Relaxed structures: I4/mmm SnF4(001) on P63/mmc WSe2(0001)

5 cells of SnF4(001) on 9 of WSe2(0001), with [110] along [1-100]; the film is strained by +3.3% and −0.6% in the plane and −0.2% along its normal. The learned potential PET-MAD placed the film on the substrate, for up to three pairs of terminations. DFT then relaxed up to 6 Å on each side of the interface, with the rest of the substrate held and the rest of the film rigid, and the same atoms of each slab alone.

The interface (100 F, 72 Se, 25 Sn and 36 W atoms), relaxed in r2SCAN+rVV10:
233
Lattice="0 5.7146 0 -14.8469 -2.8573 0 0 0 60.48" pbc="T T F"
Se -13.191 -1.912 7.811
Se -14.841 0.946 7.811
Se -11.541 0.946 7.811
Se -8.242 0.946 7.811
Se -4.942 0.946 7.811
Se -1.643 0.946 7.811
Se -9.892 3.803 7.811
Se -6.592 3.803 7.811
Se -3.293 3.803 7.811
W -14.843 -0.959 9.474
W -11.544 -0.959 9.474
W -8.245 -0.959 9.474
W -13.194 1.898 9.474
W -9.894 1.898 9.474
W -6.595 1.898 9.474
W -3.296 1.898 9.474
W -4.945 4.755 9.474
W -1.646 4.755 9.474
Se -13.193 -1.912 11.135
Se -14.843 0.945 11.135
Se -11.544 0.945 11.135
Se -8.245 0.945 11.135
Se -4.945 0.945 11.135
Se -1.646 0.945 11.135
Se -9.894 3.803 11.135
Se -6.595 3.802 11.135
Se -3.296 3.803 11.135
Se -11.548 -0.952 14.451
Se -8.248 -0.952 14.451
Se -4.949 -0.952 14.451
Se -13.197 1.905 14.451
Se -9.898 1.905 14.451
Se -6.599 1.905 14.451
Se -3.299 1.905 14.451
Se 0 1.905 14.451
Se -1.65 4.762 14.451
W -13.197 -1.905 16.117
W -9.898 -1.905 16.117
W -11.548 0.952 16.117
W -8.248 0.952 16.117
W -4.949 0.952 16.117
W -1.65 0.952 16.117
W -6.599 3.81 16.117
W -3.299 3.81 16.117
W 0 3.81 16.117
Se -11.548 -0.952 17.783
Se -8.248 -0.952 17.783
Se -4.949 -0.952 17.783
Se -13.197 1.905 17.783
Se -9.898 1.905 17.783
Se -6.599 1.905 17.783
Se -3.299 1.905 17.783
Se 0 1.905 17.783
Se -1.65 4.762 17.783
Se -13.197 -1.905 20.993
Se -9.898 -1.905 20.993
Se -11.548 0.952 20.993
Se -8.248 0.952 20.993
Se -4.949 0.952 20.993
Se -1.65 0.952 20.993
Se -6.599 3.81 20.993
Se -3.299 3.81 20.993
Se 0 3.81 20.993
W -11.548 -0.952 22.659
W -8.248 -0.952 22.659
W -4.949 -0.952 22.659
W -13.197 1.905 22.659
W -9.898 1.905 22.659
W -6.599 1.905 22.659
W -3.299 1.905 22.659
W 0 1.905 22.659
W -1.65 4.762 22.659
Se -13.197 -1.905 24.325
Se -9.898 -1.905 24.325
Se -11.548 0.952 24.325
Se -8.248 0.952 24.325
Se -4.949 0.952 24.325
Se -1.65 0.952 24.325
Se -6.599 3.81 24.325
Se -3.299 3.81 24.325
Se 0 3.81 24.325
Se -13.198 0.085 27.625
Se -9.895 0.081 27.628
Se -6.6 0.085 27.625
Se -3.296 0.083 27.626
Se -0.003 0.083 27.627
Se -11.547 2.942 27.625
Se -8.252 2.938 27.628
Se -4.949 2.943 27.625
Se -1.65 2.938 27.63
W -14.845 -0.87 29.29
W -11.547 -0.867 29.287
W -8.245 -0.872 29.291
W -4.948 -0.863 29.285
W -13.199 1.994 29.285
W -9.902 1.985 29.291
W -6.599 1.99 29.287
W -3.302 1.987 29.29
W -1.65 4.842 29.292
Se -13.195 0.094 30.947
Se -4.952 2.952 30.946
Se -9.893 0.077 30.954
Se -6.595 0.089 30.952
Se -3.298 0.083 30.955
Se -0.002 0.082 30.956
Se -11.551 2.947 30.951
Se -8.253 2.934 30.953
Se -1.65 2.933 30.953
F -13.55 -1.318 33.586
F -7.612 -1.252 33.603
F -4.629 1.533 33.597
F -10.58 1.599 33.595
F -1.67 4.498 33.585
F -12.073 0.172 35.392
F -9.093 0.167 35.426
F -6.132 0.17 35.444
F -3.152 0.167 35.442
F -0.189 0.167 35.444
F -12.053 3.028 35.427
F -9.09 3.021 35.427
F -6.112 3.031 35.405
F -3.155 3.022 35.381
F -0.185 3.023 35.377
Sn -13.549 -1.266 35.471
Sn -7.608 -1.264 35.488
Sn -10.578 1.593 35.48
Sn -4.638 1.59 35.482
Sn -1.671 4.45 35.47
F -10.582 -1.26 37.379
F -7.601 -1.257 37.372
F -13.549 -1.233 37.355
F -13.553 1.596 37.378
F -10.573 1.6 37.364
F -7.615 1.598 37.378
F -4.642 1.625 37.366
F -1.671 1.598 37.378
F -1.67 4.438 37.353
F -4.646 4.454 37.378
Sn -10.581 -1.251 39.275
F -12.066 0.178 39.275
F -9.096 0.178 39.275
F -6.127 0.178 39.275
F -3.157 0.178 39.275
F -0.188 0.178 39.275
Sn -13.55 1.606 39.275
Sn -7.611 1.606 39.275
Sn -1.673 1.606 39.275
F -12.066 3.035 39.275
F -9.096 3.035 39.275
F -6.127 3.035 39.275
F -3.157 3.035 39.275
F -0.188 3.035 39.275
Sn -4.642 4.464 39.275
F -13.55 -1.251 41.174
F -10.581 -1.251 41.171
F -7.611 -1.251 41.174
F -13.55 1.606 41.171
F -10.581 1.606 41.174
F -7.611 1.606 41.171
F -4.642 1.606 41.174
F -1.673 1.606 41.171
F -4.642 4.464 41.171
F -1.673 4.464 41.174
Sn -13.55 -1.251 43.071
Sn -7.611 -1.251 43.071
F -12.066 0.178 43.071
F -9.096 0.178 43.071
F -6.127 0.178 43.071
F -3.157 0.178 43.071
F -0.188 0.178 43.071
Sn -10.581 1.606 43.071
Sn -4.642 1.606 43.071
F -12.066 3.035 43.071
F -9.096 3.035 43.071
F -6.127 3.035 43.071
F -3.157 3.035 43.071
F -0.188 3.035 43.071
Sn -1.673 4.464 43.071
F -13.55 -1.251 44.968
F -10.581 -1.251 44.97
F -7.611 -1.251 44.968
F -13.55 1.606 44.97
F -10.581 1.606 44.968
F -7.611 1.606 44.97
F -4.642 1.606 44.968
F -1.673 1.606 44.97
F -4.642 4.464 44.97
F -1.673 4.464 44.968
Sn -10.581 -1.251 46.867
F -12.066 0.178 46.867
F -9.096 0.178 46.867
F -6.127 0.178 46.867
F -3.157 0.178 46.867
F -0.188 0.178 46.867
Sn -13.55 1.606 46.867
Sn -7.611 1.606 46.867
Sn -1.673 1.606 46.867
F -12.066 3.035 46.867
F -9.096 3.035 46.867
F -6.127 3.035 46.867
F -3.157 3.035 46.867
F -0.188 3.035 46.867
Sn -4.642 4.464 46.867
F -10.583 -1.249 48.756
F -13.552 1.608 48.756
F -7.614 1.608 48.756
F -1.675 1.608 48.756
F -4.644 4.465 48.756
F -13.555 -1.249 48.901
F -7.616 -1.249 48.901
F -10.585 1.608 48.901
F -4.646 1.608 48.901
F -1.677 4.465 48.901
Sn -13.55 -1.256 50.788
Sn -7.611 -1.256 50.788
F -12.065 0.172 50.801
F -9.095 0.175 50.801
F -6.126 0.172 50.801
F -3.156 0.175 50.801
F -0.187 0.172 50.801
Sn -10.58 1.601 50.788
Sn -4.641 1.601 50.788
F -12.064 3.032 50.801
F -9.095 3.029 50.801
F -6.126 3.032 50.801
F -3.156 3.029 50.801
F -0.187 3.032 50.801
Sn -1.672 4.458 50.788
F -13.553 -1.253 52.663
F -7.615 -1.253 52.663
F -10.584 1.605 52.663
F -4.645 1.605 52.663
F -1.676 4.462 52.663

The strained slab of I4/mmm SnF4(001) alone (100 F and 25 Sn atoms), relaxed in r2SCAN+rVV10:
125
Lattice="0 5.7146 0 -14.8469 -2.8573 0 0 0 33.6" pbc="T T F"
F -13.545 -1.213 7.259
F -7.606 -1.213 7.257
F -10.576 1.645 7.258
F -4.637 1.646 7.257
F -1.669 4.502 7.258
Sn -13.544 -1.213 9.128
Sn -7.605 -1.213 9.127
F -12.059 0.215 9.111
F -9.091 0.215 9.11
F -6.12 0.216 9.11
F -3.152 0.215 9.11
F -0.182 0.216 9.111
Sn -10.575 1.644 9.127
Sn -4.636 1.645 9.127
F -12.06 3.072 9.11
F -9.09 3.073 9.109
F -6.12 3.074 9.109
F -3.152 3.074 9.109
F -0.183 3.072 9.111
Sn -1.667 4.502 9.127
F -13.545 -1.212 11.014
F -7.606 -1.21 11.012
F -10.576 1.645 11.013
F -4.637 1.648 11.012
F -1.668 4.505 11.012
F -10.576 -1.208 11.117
F -13.545 1.649 11.117
F -7.606 1.648 11.117
F -1.667 1.647 11.117
F -4.637 4.504 11.117
Sn -10.576 -1.21 13.003
F -12.06 0.218 13.003
F -9.091 0.218 13.003
F -6.122 0.218 13.003
F -3.152 0.218 13.003
F -0.183 0.218 13.003
Sn -13.545 1.647 13.003
Sn -7.606 1.647 13.003
Sn -1.667 1.647 13.003
F -12.06 3.076 13.003
F -9.091 3.076 13.003
F -6.122 3.076 13.003
F -3.152 3.076 13.003
F -0.183 3.076 13.003
Sn -4.637 4.504 13.003
F -13.545 -1.21 14.902
F -10.576 -1.21 14.9
F -7.606 -1.21 14.902
F -13.545 1.647 14.9
F -10.576 1.647 14.902
F -7.606 1.647 14.9
F -4.637 1.647 14.902
F -1.667 1.647 14.9
F -4.637 4.504 14.9
F -1.667 4.504 14.902
Sn -13.545 -1.21 16.799
Sn -7.606 -1.21 16.799
F -12.06 0.218 16.799
F -9.091 0.218 16.799
F -6.122 0.218 16.799
F -3.152 0.218 16.799
F -0.183 0.218 16.799
Sn -10.576 1.647 16.799
Sn -4.637 1.647 16.799
F -12.06 3.076 16.799
F -9.091 3.076 16.799
F -6.122 3.076 16.799
F -3.152 3.076 16.799
F -0.183 3.076 16.799
Sn -1.667 4.504 16.799
F -13.545 -1.21 18.696
F -10.576 -1.21 18.699
F -7.606 -1.21 18.696
F -13.545 1.647 18.699
F -10.576 1.647 18.696
F -7.606 1.647 18.699
F -4.637 1.647 18.696
F -1.667 1.647 18.699
F -4.637 4.504 18.699
F -1.667 4.504 18.696
Sn -10.576 -1.21 20.595
F -12.06 0.218 20.595
F -9.091 0.218 20.595
F -6.122 0.218 20.595
F -3.152 0.218 20.595
F -0.183 0.218 20.595
Sn -13.545 1.647 20.595
Sn -7.606 1.647 20.595
Sn -1.667 1.647 20.595
F -12.06 3.076 20.595
F -9.091 3.076 20.595
F -6.122 3.076 20.595
F -3.152 3.076 20.595
F -0.183 3.076 20.595
Sn -4.637 4.504 20.595
F -10.578 -1.209 22.484
F -13.547 1.649 22.484
F -7.608 1.649 22.484
F -1.67 1.649 22.484
F -4.639 4.506 22.484
F -13.549 -1.208 22.629
F -7.611 -1.208 22.629
F -10.58 1.649 22.629
F -4.641 1.649 22.629
F -1.672 4.506 22.629
Sn -13.544 -1.215 24.516
Sn -7.606 -1.216 24.516
F -12.059 0.213 24.529
F -9.09 0.215 24.529
F -6.12 0.213 24.529
F -3.151 0.215 24.529
F -0.182 0.213 24.529
Sn -10.575 1.642 24.516
Sn -4.636 1.642 24.516
F -12.059 3.073 24.529
F -9.09 3.07 24.529
F -6.12 3.073 24.529
F -3.151 3.07 24.529
F -0.182 3.073 24.529
Sn -1.667 4.499 24.516
F -13.548 -1.212 26.391
F -7.609 -1.212 26.391
F -10.579 1.645 26.391
F -4.64 1.645 26.391
F -1.671 4.503 26.391
